Relaxed structures from a DFT study of interstitial H in amorphous Ga-Zn oxide (Ga:Zn = 2:1)

They can include metastable forms and reference structures, such as a clean host or a free molecule. Learned potentials proposed many of the starting structures, and made any amorphous part.

A periodic cell (Ga48HO96Zn24, charge +1), relaxed in HSE06:
169
Lattice="12.6909 0 0 0 12.6909 0 0 0 12.6909" pbc="T T T"
Ga 10.446 2.009 0.074
Ga 10.407 11.552 0.102
O 11.569 0.448 0.17
O 3.89 2.349 0.173
O 3.292 6.18 0.276
O 5.399 9.278 0.337
O 8.258 9.877 0.314
Ga 7.694 0.677 0.491
Ga 5.545 3.026 0.478
Ga 7.465 5.538 0.616
O 7.318 7.35 0.606
Zn 1.054 10.426 0.57
Ga 8.955 8.209 0.687
O 1.152 4.192 0.804
Ga 2.26 2.727 0.879
O 2.617 9.146 1.002
O 3.605 11.994 0.958
O 8.911 1.875 1.074
Ga 4.119 10.258 1.183
O 12.349 8.932 1.313
O 11.557 5.819 1.52
O 11.296 2.752 1.553
Ga 0.219 7.208 1.849
O 10.1 10.835 1.788
O 1.545 1.342 1.9
Ga 12.333 4.176 1.864
Zn 5.921 8.14 1.94
O 7.166 12.243 1.859
Ga 3.243 5.721 2.023
Ga 8.189 10.668 2.114
O 6.065 3.098 2.296
O 8.036 5.391 2.346
O 0.633 11.499 2.262
O 3.287 3.912 2.441
O 9.671 8.134 2.362
Ga 2.86 0.128 2.455
Ga 12.602 0.516 2.504
O 1.818 6.732 2.649
Ga 11.133 9.242 2.678
Zn 9.767 2.053 2.804
O 4.607 6.868 2.775
O 7.127 9.323 2.902
O 4.334 1.106 2.978
Zn 2.976 8.381 2.96
O 4.349 9.845 2.976
O 10.814 0.466 3.056
Zn 5.954 0.089 3.218
Ga 7.317 4.027 3.283
Ga 4.502 2.897 3.367
O 0.009 4.159 3.619
Zn 9.03 6.676 3.556
O 12.046 7.613 3.629
O 8.532 2.85 4.01
Ga 0.967 10.809 4.045
O 8.651 11.021 4.016
O 2.55 11.914 4.016
O 11.613 10.37 4.116
Ga 10.328 11.76 4.136
O 0.405 1.017 4.281
O 1.684 9.108 4.251
O 10.019 5.323 4.499
Zn 11.819 5.745 4.479
Zn 5.187 6.201 4.471
Ga 7.81 9.45 4.602
Zn 4.071 10.854 4.637
Ga 12.655 2.713 4.697
O 6.622 4.911 4.731
O 5.032 2.887 5.086
O 8.483 7.838 5.067
Ga 0.559 7.924 5.062
O 5.571 12.293 5.051
Ga 9.467 3.821 5.304
O 10.935 2.667 5.466
O 3.548 5.419 5.488
O 0.66 6.17 5.597
Zn 1.647 0.354 5.701
O 1.192 3.168 5.945
O 0.85 11.2 5.921
O 10.486 12.294 5.919
Ga 1.894 4.884 5.963
Zn 4.776 1.286 6.067
O 5.35 7.244 6.124
O 6.71 9.854 6.074
Ga 6.44 3.734 6.212
O 3.835 9.995 6.339
Zn 11.763 10.355 6.36
Ga 6.5 11.633 6.474
Ga 10.931 1.239 6.618
O 8.384 4.045 6.748
O 12.637 8.629 6.665
Ga 5.223 8.919 6.737
O 9.723 9.75 6.66
O 3.202 0.58 6.752
Ga 9.169 8.008 6.771
O 8.032 12.422 6.998
O 6.479 2.045 7.05
Ga 4.357 5.978 7.051
O 12.675 1.125 7.244
O 10.485 6.765 7.156
Zn 2.046 10.227 7.161
Ga 9.526 11.395 7.475
O 5.581 4.709 7.576
O 2.019 4.524 7.791
Ga 7.931 1.434 7.943
Ga 0.906 2.921 7.854
Zn 9.047 5.467 7.86
O 9.769 1.513 8.036
Ga 11.896 7.639 8.044
O 8.067 7.272 8.133
O 11.443 11.273 8.161
O 5.622 11.804 8.189
O 3.332 6.801 8.309
Zn 3.032 0.554 8.639
O 11.983 3.477 8.568
O 5.339 8.712 8.602
Ga 0.04 12.532 8.578
H 6.23 12.494 8.566
O 1.988 9.18 8.769
O 1.651 11.749 8.865
Ga 1.928 5.85 9.028
O 0.217 6.473 9.024
O 1.903 2.023 9.074
Ga 6.654 7.58 9.278
Ga 3.583 8.456 9.338
O 9.062 11.067 9.267
Ga 5.928 4.376 9.374
O 7.23 0.713 9.534
Zn 10.989 2.125 9.506
O 10.998 8.427 9.484
Zn 11.678 5.058 9.564
O 7.53 3.541 9.692
O 9.705 5.471 9.725
Zn 10.801 10.33 9.783
Ga 4.988 11.358 9.954
O 12.047 0.603 10.102
O 5.89 6.091 10.051
Zn 9.412 7.522 10.136
O 4.719 3.277 10.179
O 4.235 0.33 10.304
Ga 1.857 10.464 10.259
Zn 2.779 3.033 10.425
O 3.731 10.188 10.391
Ga 8.055 11.999 10.404
Zn 5.789 1.698 10.466
O 2.069 4.885 10.614
O 7.612 8.36 10.639
Ga 8.898 4.089 10.72
O 3.494 7.514 10.887
O 6.522 11.058 10.938
O 10.043 2.668 11.112
O 11.889 4.935 11.526
O 1.154 9.236 11.474
Ga 0.363 0.563 11.616
Zn 4.648 6.023 11.604
O 11.211 10.448 11.642
O 1.501 11.807 11.745
O 1.636 1.879 11.889
Zn 12.002 8.632 11.875
Ga 6.822 9.463 11.9
Zn 3.214 0.421 12.028
Ga 0.97 5.271 11.998
O 8.868 12.427 12.031
O 10.214 7.539 12.148
O 6.447 1.65 12.323
Ga 2.393 7.898 12.293
O 8.988 4.959 12.382
O 5.972 4.738 12.647
Ga 10.667 5.784 12.568
O 0.74 6.985 12.624

A periodic cell (Ga48HO96Zn24, charge +1), relaxed in r2SCAN:
169
Lattice="12.6909 0 0 0 12.6909 0 0 0 12.6909" pbc="T T T"
Ga 10.45 2.043 0.061
O 11.587 0.475 0.211
O 3.889 2.315 0.171
O 8.278 9.852 0.237
Ga 10.387 11.594 0.194
O 3.302 6.211 0.272
O 5.437 9.301 0.345
Ga 5.534 3.036 0.44
Ga 7.682 0.74 0.491
Zn 0.967 10.411 0.544
Ga 7.454 5.538 0.625
O 7.309 7.356 0.657
Ga 8.965 8.179 0.668
Ga 2.257 2.742 0.835
O 1.175 4.232 0.814
O 3.637 12.006 0.934
O 2.591 9.155 0.985
O 8.914 1.924 1.076
Ga 4.099 10.259 1.141
O 12.31 8.9 1.343
O 11.303 2.797 1.537
O 11.554 5.84 1.512
O 1.561 1.337 1.842
Ga 0.251 7.186 1.795
O 7.107 12.283 1.849
Ga 12.351 4.21 1.872
Ga 8.054 10.684 1.919
O 9.913 10.996 1.942
Ga 3.262 5.718 2.013
Zn 5.902 8.187 1.97
O 0.547 11.489 2.224
O 6.075 3.093 2.267
O 8.067 5.361 2.344
Ga 2.884 0.144 2.42
Ga 12.611 0.556 2.421
O 3.294 3.913 2.427
O 9.632 8.119 2.37
O 1.823 6.72 2.64
Zn 9.787 2.13 2.797
O 4.626 6.866 2.779
Ga 11.171 9.035 2.798
Zn 2.974 8.373 2.943
O 7.167 9.43 2.926
O 4.392 9.787 2.931
O 10.841 0.551 3.032
O 4.331 1.116 2.997
Zn 5.922 0.072 3.26
Ga 7.312 4.009 3.284
Ga 4.514 2.91 3.355
O 0.015 4.178 3.63
Zn 8.999 6.645 3.565
O 12.044 7.547 3.682
O 2.565 11.861 3.934
O 8.527 2.833 4.027
Ga 0.964 10.808 3.987
Ga 10.381 11.751 3.962
O 11.558 10.31 4.103
O 0.436 1.02 4.224
O 1.633 9.09 4.174
O 8.556 11.223 4.338
O 10.012 5.331 4.538
Zn 5.206 6.189 4.468
Zn 11.82 5.717 4.562
Zn 4.079 10.822 4.606
Ga 12.665 2.702 4.678
O 6.663 4.928 4.738
Ga 7.737 9.466 4.662
O 8.511 7.876 5.05
O 5.084 2.885 5.062
Ga 0.587 7.916 5.097
H 8.365 11.781 5.128
O 5.561 12.236 5.071
Ga 9.471 3.806 5.321
O 10.942 2.652 5.45
O 3.561 5.41 5.469
O 0.673 6.167 5.648
Zn 1.635 0.354 5.652
O 10.504 12.248 5.829
O 1.191 3.164 5.936
O 0.835 11.201 5.859
Zn 4.8 1.273 6.038
Ga 1.914 4.867 5.976
O 5.409 7.211 6.13
O 6.646 9.844 6.105
Ga 6.47 3.72 6.214
O 3.703 9.826 6.206
Zn 11.747 10.386 6.326
Ga 10.938 1.183 6.56
O 3.17 0.654 6.664
O 12.673 8.669 6.69
Ga 5.153 8.892 6.728
O 9.739 9.74 6.69
Ga 6.309 11.604 6.669
O 8.399 4.046 6.768
Ga 9.195 7.998 6.773
O 7.992 12.309 6.928
O 6.497 2.008 7.016
Ga 4.374 5.963 7.042
Zn 1.997 10.196 7.141
O 12.68 1.106 7.202
O 10.533 6.795 7.207
Ga 9.541 11.384 7.513
O 5.577 4.675 7.57
Ga 0.918 2.882 7.84
O 2.037 4.496 7.809
Ga 7.894 1.306 7.925
Zn 9.066 5.449 7.883
O 9.759 1.393 7.984
O 8.099 7.259 8.142
Ga 11.949 7.684 8.097
O 5.214 11.693 8.073
O 11.458 11.282 8.165
O 3.33 6.819 8.267
Zn 3.13 0.499 8.555
O 11.98 3.44 8.557
O 5.335 8.697 8.591
Ga 0.077 12.552 8.571
O 1.971 9.178 8.778
O 1.68 11.74 8.818
O 1.911 1.937 9.037
Ga 1.963 5.848 9.033
O 0.242 6.471 9.059
Ga 6.646 7.555 9.248
Ga 3.585 8.483 9.333
O 9.086 11.061 9.307
Ga 5.92 4.365 9.376
Zn 10.94 2.086 9.456
Zn 11.702 5.029 9.542
O 7.328 0.771 9.597
O 11.083 8.474 9.594
O 7.553 3.603 9.654
O 9.745 5.492 9.734
Ga 5.014 11.38 9.84
Zn 10.85 10.421 9.857
O 5.853 6.09 10.036
O 12.021 0.581 10.098
Zn 9.427 7.537 10.105
O 4.723 3.259 10.191
O 4.23 0.343 10.299
Ga 1.889 10.493 10.254
Zn 5.786 1.651 10.402
Zn 2.779 2.981 10.373
O 3.757 10.197 10.418
Ga 8.054 12.012 10.422
O 2.108 4.854 10.608
O 7.612 8.32 10.622
Ga 8.902 4.102 10.713
O 3.443 7.487 10.846
O 6.52 11.056 10.902
O 10.039 2.66 11.084
O 11.896 4.901 11.516
O 1.128 9.268 11.469
Ga 0.367 0.59 11.6
Zn 4.626 6.019 11.583
Zn 11.984 8.593 11.726
O 1.51 11.838 11.735
Ga 6.801 9.455 11.83
O 11.199 10.466 11.752
O 1.606 1.939 11.851
Zn 3.237 0.411 11.995
Ga 0.981 5.255 11.965
O 10.215 7.527 12.126
O 8.854 12.43 12.08
O 6.452 1.681 12.28
Ga 2.38 7.914 12.267
O 8.984 4.958 12.386
Ga 10.674 5.768 12.55
O 5.954 4.761 12.636
O 0.732 6.984 12.575

A periodic cell (Ga48HO96Zn24, charge +1), relaxed in HSE06:
169
Lattice="12.6909 0 0 0 12.6909 0 0 0 12.6909" pbc="T T T"
Ga 10.441 2.046 0.043
O 11.558 0.483 0.164
O 3.89 2.334 0.174
O 8.277 9.85 0.241
Ga 10.371 11.615 0.178
O 3.309 6.211 0.276
O 5.448 9.313 0.347
Ga 5.534 3.044 0.449
Ga 7.671 0.733 0.481
Zn 0.988 10.41 0.548
Ga 7.463 5.541 0.632
O 7.321 7.356 0.67
Ga 8.968 8.185 0.68
Ga 2.253 2.724 0.829
O 1.171 4.208 0.803
O 3.626 11.997 0.933
O 2.602 9.155 0.983
O 8.917 1.893 1.064
Ga 4.106 10.257 1.143
O 12.319 8.893 1.348
O 11.267 2.833 1.502
O 11.576 5.839 1.51
Ga 0.268 7.182 1.785
O 7.096 12.286 1.841
O 1.571 1.329 1.857
Ga 12.353 4.2 1.862
Ga 8.047 10.696 1.91
O 9.89 11.047 1.931
Ga 3.274 5.722 2.013
Zn 5.909 8.195 1.972
O 0.564 11.478 2.247
O 6.073 3.104 2.271
O 8.065 5.362 2.349
Ga 2.905 0.143 2.425
O 3.303 3.925 2.437
O 9.642 8.131 2.376
Ga 12.656 0.536 2.485
O 1.831 6.718 2.631
Zn 9.8 2.127 2.773
O 4.628 6.869 2.787
Ga 11.193 9.012 2.809
Zn 2.983 8.37 2.946
O 7.178 9.441 2.924
O 4.397 9.79 2.927
O 10.883 0.562 3.041
O 4.343 1.121 2.991
Zn 5.94 0.092 3.271
Ga 7.315 4.009 3.285
Ga 4.515 2.914 3.355
O 0.003 4.151 3.619
Zn 9.004 6.644 3.574
O 12.061 7.541 3.682
Ga 10.381 11.748 3.933
O 2.578 11.861 3.936
O 8.543 2.841 4.009
Ga 0.991 10.795 3.998
O 11.553 10.308 4.087
O 1.64 9.076 4.185
O 0.468 1.033 4.251
O 8.562 11.227 4.338
O 10.021 5.331 4.546
Zn 11.833 5.707 4.533
Zn 5.191 6.181 4.483
Zn 4.094 10.82 4.608
Ga 12.662 2.704 4.698
O 6.652 4.916 4.732
Ga 7.747 9.473 4.656
O 8.504 7.881 5.05
O 5.082 2.883 5.06
Ga 0.586 7.91 5.105
H 8.391 11.777 5.133
O 5.569 12.237 5.072
Ga 9.473 3.804 5.314
O 10.938 2.643 5.452
O 3.557 5.403 5.496
O 0.678 6.162 5.635
Zn 1.649 0.342 5.672
O 10.505 12.241 5.809
O 0.843 11.19 5.856
Zn 4.804 1.276 6.045
O 1.176 3.177 5.954
Ga 1.911 4.87 5.993
O 5.388 7.21 6.139
O 6.64 9.841 6.087
Ga 6.469 3.722 6.214
O 3.716 9.825 6.206
Zn 11.74 10.385 6.312
Ga 10.932 1.168 6.55
O 3.178 0.659 6.684
O 12.654 8.661 6.685
Ga 5.16 8.891 6.734
O 9.724 9.738 6.686
Ga 6.32 11.595 6.659
O 8.397 4.054 6.751
Ga 9.178 8 6.774
O 7.998 12.303 6.916
O 6.51 2.008 7.002
Ga 4.371 5.962 7.06
Zn 2.016 10.194 7.144
O 12.667 1.103 7.207
O 10.511 6.803 7.213
Ga 9.538 11.377 7.505
O 5.576 4.672 7.572
O 2.019 4.5 7.819
Ga 7.892 1.291 7.914
Ga 0.9 2.889 7.851
Zn 9.051 5.455 7.883
O 9.753 1.386 7.968
O 8.079 7.262 8.133
Ga 11.927 7.685 8.093
O 5.246 11.671 8.071
O 11.443 11.28 8.154
O 3.327 6.807 8.288
Zn 3.099 0.508 8.572
O 11.969 3.442 8.564
O 5.33 8.684 8.591
Ga 0.062 12.542 8.563
O 1.982 9.178 8.778
O 1.661 11.735 8.825
O 1.901 1.956 9.042
Ga 1.944 5.852 9.032
O 0.228 6.473 9.042
Ga 6.644 7.556 9.253
Ga 3.586 8.479 9.341
O 9.076 11.072 9.295
Zn 10.927 2.077 9.446
Ga 5.922 4.368 9.375
Zn 11.695 5.032 9.548
O 7.322 0.777 9.587
O 11.069 8.475 9.587
O 7.555 3.626 9.662
O 9.738 5.499 9.736
Ga 5.011 11.377 9.83
Zn 10.825 10.412 9.85
O 5.851 6.091 10.03
O 12.026 0.584 10.084
Zn 9.427 7.53 10.12
O 4.725 3.259 10.178
O 4.229 0.334 10.297
Ga 1.888 10.483 10.253
Zn 5.779 1.649 10.412
Zn 2.783 3.001 10.364
O 3.753 10.203 10.406
Ga 8.039 12.014 10.406
O 2.094 4.866 10.608
O 7.606 8.315 10.629
Ga 8.904 4.115 10.717
O 3.468 7.508 10.866
O 6.518 11.048 10.886
O 10.036 2.676 11.074
O 11.897 4.917 11.52
O 1.131 9.26 11.469
Ga 0.354 0.577 11.593
Zn 4.638 6.027 11.591
Zn 11.978 8.617 11.748
O 11.176 10.473 11.747
O 1.491 11.823 11.733
Ga 6.807 9.463 11.829
O 1.617 1.9 11.858
Zn 3.221 0.402 11.989
Ga 0.979 5.254 11.972
O 10.217 7.527 12.145
O 8.827 12.421 12.065
O 6.445 1.689 12.288
Ga 2.386 7.911 12.271
O 8.989 4.968 12.388
O 5.966 4.763 12.647
Ga 10.678 5.771 12.56
O 0.747 6.979 12.579

A periodic cell (Ga48HO96Zn24, charge +1), relaxed in r2SCAN:
169
Lattice="12.6909 0 0 0 12.6909 0 0 0 12.6909" pbc="T T T"
Ga 10.496 2.03 0.14
O 5.972 4.706 0.083
Ga 10.441 11.552 0.134
O 3.945 2.235 0.216
O 3.368 6.286 0.194
O 5.395 9.163 0.222
O 11.634 0.455 0.282
O 8.263 9.877 0.336
Ga 7.765 0.683 0.525
Ga 5.574 2.968 0.546
Zn 0.962 10.382 0.526
O 7.346 7.325 0.707
Ga 8.963 8.207 0.716
Ga 2.301 2.699 0.837
O 1.236 4.206 0.834
Ga 7.45 5.521 0.781
O 2.567 9.122 0.856
O 3.712 11.953 0.947
Ga 4.098 10.177 0.987
O 8.966 1.887 1.155
O 12.376 8.963 1.296
O 11.397 2.715 1.638
O 11.593 5.82 1.562
O 1.563 1.335 1.846
Ga 0.239 7.233 1.804
O 10.133 10.824 1.803
Ga 12.407 4.185 1.887
Ga 3.311 5.709 1.936
O 7.198 12.221 1.853
Zn 5.904 8.174 1.976
Ga 8.226 10.655 2.154
O 0.765 11.574 2.273
Ga 12.582 0.578 2.429
O 6.076 2.886 2.402
O 3.365 3.899 2.367
O 9.696 8.131 2.388
Ga 2.753 12.668 2.386
O 7.882 5.381 2.561
O 1.85 6.693 2.552
O 4.671 6.769 2.741
Ga 11.171 9.237 2.69
Zn 2.907 8.335 2.838
O 4.395 9.622 2.758
Zn 9.812 2.034 2.889
O 7.14 9.335 2.96
Zn 5.914 0.016 3.133
O 10.84 0.451 3.099
O 4.225 0.998 3.065
Ga 4.433 2.823 3.385
Ga 7.274 3.898 3.402
O 0.122 4.209 3.637
Zn 9.03 6.709 3.578
O 12.113 7.656 3.619
O 8.699 11.018 4.038
O 2.698 11.782 4.004
O 8.61 2.86 4.1
O 11.659 10.376 4.107
Ga 1.008 10.822 4.051
O 0.473 1.083 4.239
O 1.718 9.108 4.192
Ga 10.373 11.745 4.182
O 10.106 5.379 4.443
Zn 11.905 5.811 4.418
Zn 4.177 10.527 4.425
Zn 5.172 6.147 4.453
Ga 0.06 2.773 4.719
Ga 7.841 9.48 4.667
O 6.256 4.529 4.788
O 5.551 12.096 4.949
O 8.52 7.842 5.112
Ga 0.603 7.989 5.108
O 4.474 2.498 5.206
Zn 3.976 0.594 5.268
Ga 9.618 3.885 5.276
O 11.024 2.682 5.47
O 3.59 5.348 5.503
O 0.702 6.221 5.585
Zn 1.223 0.395 5.904
O 0.798 11.17 5.895
O 1.219 3.228 6.043
O 10.447 12.334 5.958
Ga 1.91 4.966 6.063
O 5.533 7.134 6.121
O 3.906 9.764 6.131
Ga 5.702 3.435 6.196
O 6.791 9.856 6.164
Zn 11.805 10.334 6.463
Ga 6.295 11.618 6.605
O 2.917 0.04 6.727
Ga 10.906 1.281 6.655
O 12.633 8.612 6.71
Ga 5.332 8.836 6.713
O 9.776 9.758 6.693
Ga 9.217 8.009 6.812
O 8.798 4.227 6.856
O 6.991 2.458 7.001
H 8.059 3.562 7.04
Ga 4.369 6.022 7.049
O 7.914 12.378 7.029
Zn 2.395 10.644 7.052
O 12.648 1.148 7.309
O 10.551 6.807 7.279
Ga 9.477 11.408 7.459
O 5.324 4.558 7.64
O 1.98 4.707 7.904
Ga 7.914 1.296 7.999
Ga 0.972 3.061 7.952
O 9.772 1.487 8.085
Zn 9.208 5.557 8.113
O 3.267 6.996 8.076
Ga 11.974 7.673 8.145
O 5.22 11.73 8.064
O 8.121 7.291 8.21
O 11.456 11.313 8.2
Zn 3.17 0.51 8.583
O 5.388 8.711 8.597
O 2.125 9.494 8.597
O 12.02 3.499 8.675
Ga 0.001 12.585 8.692
O 2.155 2.091 8.908
O 1.634 11.976 9.117
Ga 2.081 6.053 9.211
O 0.292 6.571 9.208
Ga 3.575 8.56 9.214
Ga 6.673 7.586 9.315
O 9.057 11.094 9.271
Ga 5.949 4.362 9.391
Zn 10.932 2.174 9.559
O 7.665 3.818 9.623
O 11.075 8.487 9.618
O 7.33 0.855 9.674
Zn 11.792 5.097 9.661
Zn 10.805 10.425 9.815
Ga 5.041 11.349 9.83
O 9.836 5.572 9.95
O 5.789 6.113 10.027
O 12.002 0.675 10.206
Zn 9.438 7.595 10.217
Ga 1.918 10.528 10.248
O 4.259 0.311 10.331
O 4.808 3.288 10.323
Zn 2.846 2.999 10.423
Ga 8.071 12.05 10.422
Zn 5.763 1.621 10.534
O 3.109 7.335 10.548
O 3.801 10.154 10.477
O 2.084 4.8 10.646
O 7.634 8.336 10.689
Ga 8.927 4.16 10.849
O 6.547 11.085 10.912
O 10.009 2.679 11.191
O 1.127 9.237 11.331
O 11.887 4.827 11.629
Zn 4.673 5.943 11.589
Zn 11.99 8.595 11.629
Ga 0.404 0.562 11.665
O 11.276 10.49 11.659
O 1.677 1.903 11.832
Ga 6.845 9.511 11.882
O 1.522 11.802 11.873
Zn 3.264 0.365 12.028
Ga 0.974 5.221 12
Ga 2.32 7.886 12.138
O 8.927 12.438 12.056
O 10.24 7.548 12.188
O 6.525 1.66 12.356
O 8.998 4.947 12.557
Ga 10.687 5.792 12.613
O 0.71 6.965 12.562

A periodic cell (Ga48HO96Zn24, charge +1), relaxed in HSE06:
169
Lattice="12.6909 0 0 0 12.6909 0 0 0 12.6909" pbc="T T T"
Ga 10.49 2.03 0.124
O 5.986 4.698 0.097
Ga 10.432 11.563 0.122
O 11.612 0.46 0.249
O 3.94 2.247 0.223
O 3.378 6.287 0.196
O 5.406 9.176 0.223
O 8.26 9.871 0.339
Ga 7.757 0.674 0.517
Zn 0.98 10.379 0.528
Ga 5.571 2.966 0.559
O 7.353 7.317 0.717
Ga 8.961 8.208 0.723
Ga 2.293 2.683 0.834
O 1.232 4.186 0.828
Ga 7.461 5.517 0.788
O 2.578 9.119 0.85
O 3.701 11.944 0.946
Ga 4.103 10.173 0.99
O 8.967 1.863 1.139
O 12.379 8.965 1.291
O 11.369 2.742 1.608
O 11.609 5.82 1.56
Ga 0.246 7.238 1.798
O 10.128 10.835 1.791
O 1.568 1.324 1.859
Ga 12.406 4.178 1.879
Ga 3.315 5.713 1.936
O 7.204 12.223 1.856
Zn 5.909 8.182 1.975
Ga 8.23 10.659 2.149
O 0.774 11.567 2.292
O 6.075 2.893 2.41
O 3.374 3.91 2.376
O 9.702 8.139 2.388
Ga 2.777 12.672 2.393
Ga 12.616 0.557 2.485
O 1.852 6.694 2.54
O 7.888 5.376 2.565
Ga 11.176 9.244 2.681
O 4.664 6.777 2.752
Zn 2.916 8.329 2.842
O 4.398 9.627 2.756
Zn 9.822 2.035 2.861
O 7.149 9.342 2.958
Zn 5.934 0.03 3.148
O 10.868 0.459 3.111
O 4.24 1.003 3.064
Ga 4.433 2.827 3.388
Ga 7.277 3.899 3.406
O 0.105 4.188 3.629
Zn 9.04 6.711 3.587
O 12.121 7.662 3.609
O 8.711 11.016 4.03
O 2.709 11.787 4.006
O 8.63 2.873 4.082
O 11.66 10.379 4.095
Ga 1.027 10.812 4.056
O 1.721 9.099 4.195
Ga 10.379 11.745 4.176
O 0.498 1.096 4.261
Zn 11.919 5.811 4.386
Zn 4.188 10.533 4.425
O 10.117 5.387 4.46
Zn 5.158 6.14 4.463
Ga 0.062 2.777 4.739
Ga 7.848 9.485 4.66
O 6.25 4.521 4.783
O 5.559 12.1 4.956
O 8.519 7.851 5.112
Ga 0.596 7.989 5.106
O 4.479 2.499 5.206
Zn 3.99 0.598 5.284
Ga 9.63 3.885 5.271
O 11.025 2.677 5.477
O 3.585 5.344 5.523
O 0.708 6.224 5.566
Zn 1.221 0.381 5.926
O 0.804 11.159 5.89
O 10.443 12.333 5.952
O 1.206 3.247 6.059
Ga 1.904 4.979 6.079
O 5.521 7.132 6.126
O 3.917 9.753 6.122
O 6.788 9.852 6.149
Ga 5.702 3.437 6.198
Zn 11.806 10.332 6.466
Ga 6.302 11.608 6.605
O 2.924 0.04 6.737
Ga 10.903 1.274 6.654
O 12.618 8.603 6.705
Ga 5.338 8.832 6.716
O 9.766 9.759 6.696
O 8.808 4.217 6.849
Ga 9.203 8.015 6.813
O 6.996 2.464 6.996
H 8.066 3.56 7.022
Zn 2.417 10.639 7.045
O 7.913 12.382 7.019
Ga 4.37 6.02 7.059
O 12.639 1.138 7.31
O 10.533 6.821 7.288
Ga 9.473 11.411 7.448
O 5.324 4.556 7.642
O 1.97 4.72 7.914
Ga 7.911 1.296 7.99
Ga 0.967 3.08 7.963
O 9.767 1.479 8.078
Zn 9.189 5.565 8.103
O 3.27 6.985 8.089
Ga 11.959 7.674 8.144
O 5.236 11.698 8.062
O 8.1 7.289 8.196
O 11.448 11.313 8.194
Zn 3.138 0.515 8.598
O 5.383 8.694 8.594
O 2.139 9.497 8.593
O 12.017 3.5 8.68
Ga 12.681 12.579 8.691
O 2.147 2.107 8.911
O 1.618 11.966 9.122
Ga 2.071 6.063 9.221
O 0.282 6.572 9.194
Ga 3.575 8.553 9.216
Ga 6.672 7.582 9.318
O 9.049 11.111 9.256
Ga 5.944 4.365 9.394
Zn 10.928 2.168 9.552
O 7.657 3.836 9.639
O 11.066 8.486 9.617
O 7.32 0.856 9.661
Zn 11.79 5.099 9.666
Zn 10.78 10.417 9.802
Ga 5.037 11.343 9.824
O 9.831 5.572 9.942
O 5.786 6.114 10.03
O 12.011 0.681 10.197
Zn 9.441 7.582 10.233
Ga 1.921 10.518 10.242
O 4.258 0.301 10.327
O 4.807 3.287 10.316
Zn 2.844 3.012 10.422
Ga 8.058 12.054 10.408
Zn 5.757 1.618 10.543
O 3.094 7.338 10.548
O 3.8 10.15 10.469
O 2.068 4.806 10.649
O 7.63 8.33 10.69
Ga 8.93 4.169 10.848
O 6.547 11.075 10.896
O 10.011 2.692 11.183
O 1.128 9.237 11.332
O 11.886 4.844 11.632
Zn 4.696 5.934 11.611
Zn 11.983 8.62 11.633
O 11.253 10.498 11.646
Ga 0.394 0.552 11.664
O 1.68 1.88 11.84
Ga 6.851 9.514 11.878
O 1.512 11.797 11.87
Zn 3.252 0.355 12.024
Ga 0.971 5.221 12.01
O 8.904 12.426 12.045
Ga 2.32 7.884 12.138
O 10.237 7.546 12.201
O 6.51 1.653 12.369
O 9.002 4.957 12.553
Ga 10.69 5.795 12.623
O 0.72 6.962 12.568
